Relaxed structures from a DFT study of Mg substituting for Al at the Σ5 (310)[001] symmetric tilt grain boundary in CsCl-type NiAl

They can include metastable forms and reference structures, such as a clean host or a free molecule. Learned potentials proposed many of the starting structures, and made any amorphous part.

A bicrystal and its third vector (Al83MgNi84), relaxed in r2SCAN:
168
Lattice="8.5913 0 0.0001 0 9.056 -0.0004 0.0003 -0.0012 26.1805" pbc="T T T"
Ni 0.003 1.01 0.001
Ni 2.865 1.01 0.001
Ni 5.73 1.011 0.001
Al 1.434 5.395 0.001
Al 4.299 5.393 0.001
Al 7.161 5.393 0.001
Ni 0.002 7.194 1.18
Ni 2.866 7.194 1.18
Ni 5.73 7.194 1.18
Al 1.434 2.709 1.275
Al 4.298 2.71 1.274
Al 7.162 2.71 1.274
Al 1.434 9.054 1.852
Al 4.298 9.054 1.851
Al 7.162 9.054 1.851
Ni 0.003 4.569 2.009
Ni 2.865 4.569 2.009
Ni 5.73 4.569 2.009
Al 1.434 6.337 2.913
Al 4.298 6.337 2.913
Al 7.161 6.337 2.913
Ni 0.002 1.765 2.968
Ni 2.866 1.765 2.968
Ni 5.73 1.765 2.967
Ni 0.002 8.171 3.735
Ni 2.866 8.171 3.735
Ni 5.73 8.172 3.734
Al 1.434 3.618 3.854
Al 4.298 3.618 3.853
Al 7.161 3.618 3.853
Al 1.434 0.888 4.739
Al 4.297 0.887 4.738
Al 7.162 0.887 4.738
Ni 0.003 5.437 4.727
Ni 2.865 5.437 4.727
Ni 5.73 5.437 4.728
Al 1.434 7.265 5.586
Al 4.297 7.265 5.586
Al 7.162 7.265 5.586
Ni 0.003 2.693 5.686
Ni 2.865 2.693 5.686
Ni 5.73 2.691 5.682
Al 1.434 4.523 6.54
Al 4.297 4.523 6.537
Al 7.162 4.523 6.537
Ni 0.004 9.053 6.539
Ni 2.864 9.053 6.539
Ni 5.73 9.051 6.536
Ni 0.004 6.357 7.391
Ni 2.863 6.357 7.39
Ni 5.729 6.357 7.388
Al 1.434 1.785 7.496
Al 4.297 1.782 7.487
Al 7.162 1.782 7.487
Ni 5.73 3.606 8.344
Al 1.434 8.16 8.341
Al 4.298 8.161 8.335
Al 7.161 8.161 8.335
Ni 0.002 3.606 8.351
Ni 2.865 3.606 8.351
Al 1.434 5.428 9.223
Al 4.306 5.435 9.211
Al 7.153 5.435 9.211
Ni 0.003 0.873 9.342
Ni 2.865 0.873 9.342
Ni 5.729 0.874 9.339
Ni 2.869 7.281 10.108
Ni 5.729 7.282 10.106
Ni 8.59 7.281 10.108
Al 1.434 2.711 10.203
Al 4.302 2.706 10.162
Al 7.157 2.706 10.162
Ni 2.911 4.508 11.011
Ni 8.547 4.508 11.011
Ni 5.729 4.482 11.067
Al 1.434 0.002 11.238
Al 4.305 9.036 11.219
Al 7.154 9.036 11.219
Al 1.434 6.35 11.805
Al 4.297 6.339 11.813
Al 7.162 6.339 11.813
Ni 2.919 1.82 11.906
Ni 5.729 1.844 11.905
Ni 8.54 1.82 11.906
Al 4.314 3.649 13.091
Al 7.145 3.649 13.091
Mg 1.434 3.692 13.091
Ni 5.73 8.029 13.092
Ni 2.878 8.055 13.092
Ni 8.581 8.056 13.092
Ni 2.919 1.816 14.274
Ni 5.73 1.84 14.276
Ni 8.541 1.816 14.275
Al 1.434 6.348 14.377
Al 4.298 6.337 14.37
Al 7.162 6.337 14.37
Al 1.434 -0.001 14.947
Al 4.305 9.033 14.965
Al 7.154 9.033 14.965
Ni 5.73 4.479 15.115
Ni 2.912 4.506 15.171
Ni 8.548 4.506 15.171
Al 1.434 2.709 15.979
Al 4.302 2.703 16.019
Al 7.157 2.702 16.019
Ni 2.87 7.278 16.076
Ni 5.73 7.279 16.077
Ni 8.59 7.278 16.077
Ni 0.004 0.871 16.841
Ni 2.865 0.871 16.841
Ni 5.73 0.872 16.843
Al 1.434 5.425 16.959
Al 4.306 5.432 16.972
Al 7.153 5.432 16.972
Ni 0.002 3.603 17.831
Ni 2.866 3.603 17.831
Ni 5.73 3.603 17.838
Al 1.434 8.158 17.842
Al 4.298 8.158 17.848
Al 7.162 8.158 17.848
Al 1.434 1.782 18.686
Al 4.298 1.779 18.695
Al 7.162 1.779 18.695
Ni 0.005 6.355 18.792
Ni 2.864 6.355 18.792
Ni 5.73 6.355 18.795
Al 1.434 4.52 19.642
Al 4.297 4.52 19.645
Al 7.163 4.52 19.645
Ni 5.73 9.049 19.646
Ni 0.005 9.051 19.643
Ni 2.864 9.05 19.643
Ni 0.004 2.69 20.496
Ni 2.865 2.69 20.496
Ni 5.73 2.688 20.5
Al 1.435 7.263 20.596
Al 4.298 7.263 20.596
Al 7.163 7.263 20.596
Al 1.435 0.886 21.444
Al 4.298 0.885 21.444
Al 7.162 0.885 21.444
Ni 0.004 5.435 21.454
Ni 2.865 5.435 21.454
Ni 5.73 5.434 21.454
Al 1.435 3.616 22.329
Al 4.298 3.616 22.329
Al 7.162 3.616 22.329
Ni 0.003 8.169 22.448
Ni 2.866 8.169 22.448
Ni 5.73 8.169 22.449
Ni 0.003 1.763 23.214
Ni 2.866 1.763 23.214
Ni 5.73 1.763 23.215
Al 1.435 6.335 23.269
Al 4.299 6.335 23.269
Al 7.162 6.335 23.269
Ni 0.003 4.566 24.174
Ni 2.866 4.566 24.173
Ni 5.73 4.567 24.173
Al 1.435 9.052 24.33
Al 4.298 9.052 24.33
Al 7.162 9.052 24.33
Al 1.435 2.707 24.907
Al 4.298 2.708 24.908
Al 7.162 2.708 24.908
Ni 0.003 7.191 25.002
Ni 2.867 7.191 25.002
Ni 5.73 7.192 25.002

A bicrystal and its third vector (Al27MgNi28), relaxed in r2SCAN:
56
Lattice="2.8638 0 0 0 9.056 -0.0002 -0.0003 -0.0006 26.2527" pbc="T T T"
Ni 0.001 1.018 0.001
Al 1.433 5.397 0
Ni 0.001 7.195 1.181
Al 1.433 2.715 1.276
Al 1.433 0.002 1.847
Ni 0.001 4.572 2.012
Al 1.433 6.341 2.915
Ni 0.001 1.768 2.966
Ni 0.001 8.179 3.729
Al 1.433 3.62 3.858
Al 1.433 0.894 4.738
Ni 0.001 5.44 4.729
Al 1.433 7.273 5.579
Ni 0.001 2.694 5.695
Ni 0.001 0.004 6.538
Al 1.433 4.525 6.541
Ni 0.001 6.371 7.376
Al 1.433 1.786 7.5
Al 1.433 8.167 8.334
Ni 0.001 3.598 8.358
Al 1.433 5.448 9.191
Ni 0.001 0.873 9.346
Ni 0.001 7.283 10.103
Al 1.433 2.708 10.219
Ni 0.001 4.555 10.955
Al 1.433 9.026 11.225
Al 1.433 6.355 11.831
Ni 0.001 1.762 11.937
Mg 1.433 3.695 13.127
Ni 0.001 8.07 13.127
Ni 0.001 1.762 14.317
Al 1.433 6.355 14.424
Al 1.433 9.026 15.029
Ni 0.001 4.555 15.299
Al 1.433 2.708 16.035
Ni 0.001 7.283 16.152
Ni 0.001 0.873 16.908
Al 1.433 5.448 17.063
Ni 0.001 3.598 17.896
Al 1.433 8.167 17.92
Al 1.433 1.785 18.754
Ni 0.001 6.37 18.878
Ni 0.001 0.004 19.716
Al 1.433 4.524 19.713
Ni 0.001 2.694 20.559
Al 1.433 7.273 20.675
Al 1.433 0.894 21.516
Ni 0.001 5.44 21.525
Al 1.433 3.619 22.397
Ni 0.001 8.179 22.525
Ni 0.001 1.768 23.288
Al 1.433 6.34 23.34
Ni 0.001 4.571 24.242
Al 1.433 0.002 24.407
Al 1.433 2.715 24.979
Ni 0.001 7.195 25.074
